Relaxed structures: P4/nmm SrHBr(001) on P63/mmc MoSe2(0001)

5 cells of SrHBr(001) on 9 of MoSe2(0001), with [110] along [1-100]; the film is strained by +0.0% and −3.8% in the plane and +2.9% along its normal. The learned potential PET-MAD placed the film on the substrate, for up to three pairs of terminations. DFT then relaxed up to 6 Å on each side of the interface, with the rest of the substrate held and the rest of the film rigid, and the same atoms of each slab alone.

The interface (30 Br, 30 H, 36 Mo, 72 Se and 30 Sr atoms), relaxed in r2SCAN+rVV10:
198
Lattice="0 5.733 0 -14.8948 -2.8665 0 0 0 60.48" pbc="T T F"
Se -13.235 -1.911 6.968
Se -14.89 0.955 6.968
Se -11.58 0.955 6.968
Se -8.27 0.955 6.968
Se -4.96 0.955 6.968
Se -1.65 0.955 6.968
Se -9.925 3.822 6.968
Se -6.615 3.822 6.968
Se -3.305 3.822 6.968
Mo -14.892 -0.956 8.623
Mo -11.582 -0.956 8.623
Mo -8.272 -0.956 8.623
Mo -13.237 1.91 8.623
Mo -9.927 1.91 8.623
Mo -6.617 1.91 8.623
Mo -3.307 1.91 8.623
Mo -4.962 4.777 8.623
Mo -1.652 4.777 8.623
Se -13.237 -1.913 10.272
Se -14.892 0.954 10.272
Se -11.582 0.954 10.272
Se -8.273 0.954 10.272
Se -4.963 0.954 10.272
Se -1.653 0.954 10.272
Se -9.928 3.821 10.272
Se -6.617 3.821 10.272
Se -3.308 3.82 10.272
Se -11.585 -0.955 13.557
Se -8.275 -0.956 13.557
Se -4.965 -0.956 13.557
Se -13.24 1.911 13.557
Se -9.93 1.911 13.557
Se -6.62 1.911 13.557
Se -3.31 1.911 13.557
Se 0 1.911 13.557
Se -1.655 4.777 13.557
Mo -13.24 -1.911 15.216
Mo -9.93 -1.911 15.216
Mo -11.585 0.955 15.216
Mo -8.275 0.955 15.216
Mo -4.965 0.955 15.216
Mo -1.655 0.955 15.216
Mo -6.62 3.822 15.216
Mo -3.31 3.822 15.216
Mo 0 3.822 15.216
Se -11.585 -0.955 16.875
Se -8.275 -0.956 16.875
Se -4.965 -0.956 16.875
Se -13.24 1.911 16.875
Se -9.93 1.911 16.875
Se -6.62 1.911 16.875
Se -3.31 1.911 16.875
Se 0 1.911 16.875
Se -1.655 4.777 16.875
Se -13.24 -1.911 20.12
Se -9.93 -1.911 20.12
Se -11.585 0.955 20.12
Se -8.275 0.955 20.12
Se -4.965 0.955 20.12
Se -1.655 0.955 20.12
Se -6.62 3.822 20.12
Se -3.31 3.822 20.12
Se 0 3.822 20.12
Mo -11.585 -0.955 21.779
Mo -8.275 -0.956 21.779
Mo -4.965 -0.956 21.779
Mo -13.24 1.911 21.779
Mo -9.93 1.911 21.779
Mo -6.62 1.911 21.779
Mo -3.31 1.911 21.779
Mo 0 1.911 21.779
Mo -1.655 4.777 21.779
Se -13.24 -1.911 23.438
Se -9.93 -1.911 23.438
Se -11.585 0.955 23.438
Se -8.275 0.955 23.438
Se -4.965 0.955 23.438
Se -1.655 0.955 23.438
Se -6.62 3.822 23.438
Se -3.31 3.822 23.438
Se 0 3.822 23.438
Se -14.893 -0.925 26.658
Se -11.586 -0.929 26.662
Se -8.274 -0.925 26.659
Se -4.962 -0.929 26.662
Se -13.236 1.939 26.66
Se -9.932 1.94 26.657
Se -6.616 1.94 26.657
Se -3.312 1.939 26.66
Se -1.655 4.808 26.658
Mo -13.241 -1.885 28.317
Mo -9.928 -1.883 28.315
Mo -14.893 0.988 28.312
Mo -11.582 0.982 28.319
Mo -8.274 0.992 28.311
Mo -4.966 0.982 28.319
Mo -1.655 0.988 28.312
Mo -6.619 3.85 28.315
Mo -3.307 3.848 28.317
Se -11.585 -0.936 29.97
Se -8.274 -0.913 29.963
Se -4.962 -0.936 29.97
Se -13.236 1.934 29.972
Se -9.927 1.942 29.973
Se -6.62 1.942 29.973
Se -3.312 1.934 29.972
Se -0.002 1.95 29.967
Se -1.651 4.816 29.967
Br -14.215 -2.334 33.314
Br -11.237 0.55 33.316
Br -5.28 0.551 33.317
Br -8.258 3.387 33.313
Br -2.302 3.398 33.314
Sr -14.216 0.537 34.579
Sr -8.258 0.535 34.581
Sr -2.301 0.536 34.579
Sr -11.237 3.406 34.579
Sr -5.28 3.407 34.58
H -12.727 -0.895 35.955
H -9.748 -0.896 35.955
H -6.769 -0.895 35.955
H -12.728 1.972 35.956
H -9.748 1.971 35.958
H -6.769 1.971 35.958
H -3.789 1.972 35.957
H -0.811 1.97 35.955
H -3.79 4.838 35.955
H -0.811 4.837 35.955
Sr -14.217 -2.329 37.33
Sr -11.238 0.539 37.33
Sr -5.279 0.539 37.331
Sr -8.259 3.404 37.331
Sr -2.3 3.404 37.33
Br -14.216 0.538 38.536
Br -8.259 0.538 38.536
Br -2.301 0.538 38.536
Br -11.238 3.404 38.536
Br -5.28 3.405 38.536
Br -14.215 -2.329 40.781
Br -11.236 0.538 40.781
Br -5.278 0.538 40.781
Br -8.257 3.404 40.781
Br -2.299 3.404 40.781
Sr -14.216 0.537 41.991
Sr -8.258 0.537 41.991
Sr -2.3 0.537 41.991
Sr -11.237 3.403 41.991
Sr -5.279 3.403 41.991
H -12.728 -0.896 43.387
H -9.748 -0.897 43.386
H -6.77 -0.896 43.387
H -12.726 1.969 43.386
H -9.749 1.97 43.387
H -6.769 1.969 43.386
H -3.791 1.97 43.387
H -0.811 1.969 43.386
H -3.79 4.836 43.386
H -0.812 4.837 43.387
Sr -14.217 -2.329 44.781
Sr -11.238 0.538 44.781
Sr -5.28 0.538 44.781
Sr -8.259 3.404 44.781
Sr -2.301 3.404 44.781
Br -14.216 0.538 45.992
Br -8.259 0.538 45.992
Br -2.301 0.538 45.992
Br -11.238 3.404 45.992
Br -5.28 3.405 45.992
Br -14.215 -2.329 48.236
Br -11.236 0.538 48.236
Br -5.278 0.538 48.236
Br -8.257 3.404 48.236
Br -2.299 3.404 48.236
Sr -14.224 0.538 49.461
Sr -8.266 0.539 49.461
Sr -2.308 0.539 49.461
Sr -11.245 3.405 49.461
Sr -5.287 3.405 49.461
H -12.73 -0.895 50.844
H -9.753 -0.897 50.844
H -6.772 -0.895 50.844
H -12.732 1.969 50.844
H -9.751 1.972 50.844
H -6.774 1.969 50.844
H -3.793 1.972 50.844
H -0.816 1.969 50.844
H -3.795 4.836 50.844
H -0.814 4.838 50.844
Sr -14.218 -2.327 52.216
Sr -11.239 0.539 52.216
Sr -5.281 0.539 52.216
Sr -8.26 3.406 52.216
Sr -2.302 3.406 52.216
Br -14.218 0.541 53.542
Br -8.259 0.541 53.542
Br -2.302 0.541 53.542
Br -11.239 3.407 53.542
Br -5.281 3.407 53.542

The strained slab of P4/nmm SrHBr(001) alone (30 Br, 30 H and 30 Sr atoms), relaxed in r2SCAN+rVV10:
90
Lattice="0 5.733 0 -14.8948 -2.8665 0 0 0 33.6" pbc="T T F"
Br -14.217 -2.326 6.678
Br -11.237 0.541 6.679
Br -5.28 0.541 6.677
Br -8.259 3.407 6.678
Br -2.301 3.407 6.678
Sr -14.217 0.541 7.975
Sr -8.259 0.541 7.976
Sr -2.301 0.541 7.974
Sr -11.238 3.407 7.976
Sr -5.281 3.407 7.975
H -12.728 -0.893 9.353
H -9.748 -0.894 9.354
H -6.769 -0.893 9.353
H -12.727 1.973 9.353
H -9.748 1.973 9.354
H -6.769 1.973 9.353
H -3.791 1.973 9.353
H -0.812 1.973 9.353
H -3.791 4.84 9.353
H -0.812 4.84 9.353
Sr -14.217 -2.327 10.737
Sr -11.238 0.539 10.736
Sr -5.279 0.539 10.737
Sr -8.258 3.406 10.737
Sr -2.301 3.406 10.735
Br -14.216 0.539 11.946
Br -8.258 0.539 11.946
Br -2.3 0.539 11.946
Br -11.237 3.405 11.946
Br -5.279 3.405 11.946
Br -14.214 -2.328 14.19
Br -11.235 0.538 14.19
Br -5.277 0.538 14.19
Br -8.256 3.405 14.19
Br -2.298 3.405 14.19
Sr -14.216 0.538 15.401
Sr -8.258 0.537 15.401
Sr -2.3 0.538 15.401
Sr -11.237 3.404 15.401
Sr -5.279 3.404 15.401
H -12.728 -0.896 16.796
H -9.747 -0.897 16.795
H -6.77 -0.896 16.796
H -12.726 1.97 16.795
H -9.749 1.971 16.796
H -6.768 1.97 16.795
H -3.791 1.971 16.796
H -0.81 1.97 16.795
H -3.789 4.837 16.795
H -0.812 4.837 16.796
Sr -14.216 -2.328 18.19
Sr -11.237 0.538 18.19
Sr -5.279 0.538 18.19
Sr -8.258 3.405 18.19
Sr -2.3 3.405 18.19
Br -14.216 0.539 19.401
Br -8.258 0.539 19.401
Br -2.3 0.539 19.401
Br -11.237 3.405 19.401
Br -5.279 3.405 19.401
Br -14.214 -2.328 21.646
Br -11.235 0.538 21.646
Br -5.277 0.538 21.646
Br -8.256 3.405 21.646
Br -2.298 3.405 21.646
Sr -14.223 0.539 22.871
Sr -8.265 0.539 22.871
Sr -2.307 0.539 22.871
Sr -11.244 3.406 22.871
Sr -5.286 3.406 22.871
H -12.729 -0.894 24.253
H -9.753 -0.897 24.253
H -6.771 -0.894 24.253
H -12.732 1.97 24.253
H -9.75 1.973 24.253
H -6.774 1.97 24.253
H -3.792 1.973 24.253
H -0.816 1.97 24.253
H -3.795 4.836 24.253
H -0.813 4.839 24.253
Sr -14.217 -2.326 25.625
Sr -11.238 0.54 25.625
Sr -5.28 0.54 25.625
Sr -8.259 3.406 25.625
Sr -2.301 3.406 25.625
Br -14.217 0.542 26.952
Br -8.259 0.541 26.952
Br -2.301 0.541 26.952
Br -11.238 3.408 26.952
Br -5.28 3.408 26.952
